Relaxed structures from a DFT study of gaseous Co(MeCp)H; name: hydrido(methylcyclopentadienyl)cobalt

They can include metastable forms and fragments. An ion may have rearranged or come apart. Learned potentials proposed many of the starting structures.

The neutral form of Co(MeCp)H (6 C, 1 Co and 8 H atoms, quartet), relaxed in ωB97X-D3(BJ):
15
pbc="F F F"
Co 0.008 0.859 1.505
C -1.169 -0.39 0.057
C 0.015 0.002 -0.63
C 0.084 0.802 -1.898
C 1.12 -0.505 0.111
C 0.624 -1.22 1.241
C -0.8 -1.149 1.208
H -2.187 -0.143 -0.248
H 1.007 1.399 -1.94
H -0.771 1.489 -1.982
H 0.071 0.138 -2.779
H 2.17 -0.361 -0.146
H 1.225 -1.744 1.985
H -1.485 -1.607 1.922
H 0.087 2.431 1.593

The cation of Co(MeCp)H (6 C, 1 Co and 8 H atoms, charge +1, triplet), relaxed in ωB97X-D3(BJ):
15
pbc="F F F"
Co 1.09 -0.962 -1.675
C -0.845 -0.253 -0.87
C -0.068 -0.622 0.382
C -0.823 -0.316 1.693
C 1.207 0.185 0.208
C 1.083 1.037 -0.863
C -0.205 0.762 -1.54
H -1.83 -0.658 -1.115
H -1.749 -0.904 1.745
H -0.198 -0.572 2.56
H -1.075 0.754 1.738
H 2.037 0.169 0.918
H 1.801 1.803 -1.165
H -0.58 1.294 -2.417
H 0.156 -1.718 0.401

The anion of Co(MeCp)H (6 C, 1 Co and 8 H atoms, charge -1, triplet), relaxed in ωB97X-D3(BJ):
15
pbc="F F F"
Co 1.607 0.448 0.153
C 0.1 -0.89 -0.855
C -0.586 0.189 -0.225
C -1.444 1.216 -0.915
C -0.366 0.087 1.18
C 0.472 -1.048 1.415
C 0.759 -1.649 0.162
H 0.112 -1.097 -1.927
H -1.435 2.171 -0.365
H -1.075 1.418 -1.934
H -2.497 0.887 -0.999
H -0.775 0.759 1.937
H 0.835 -1.387 2.388
H 1.384 -2.531 0.003
H 2.909 1.428 -0.019
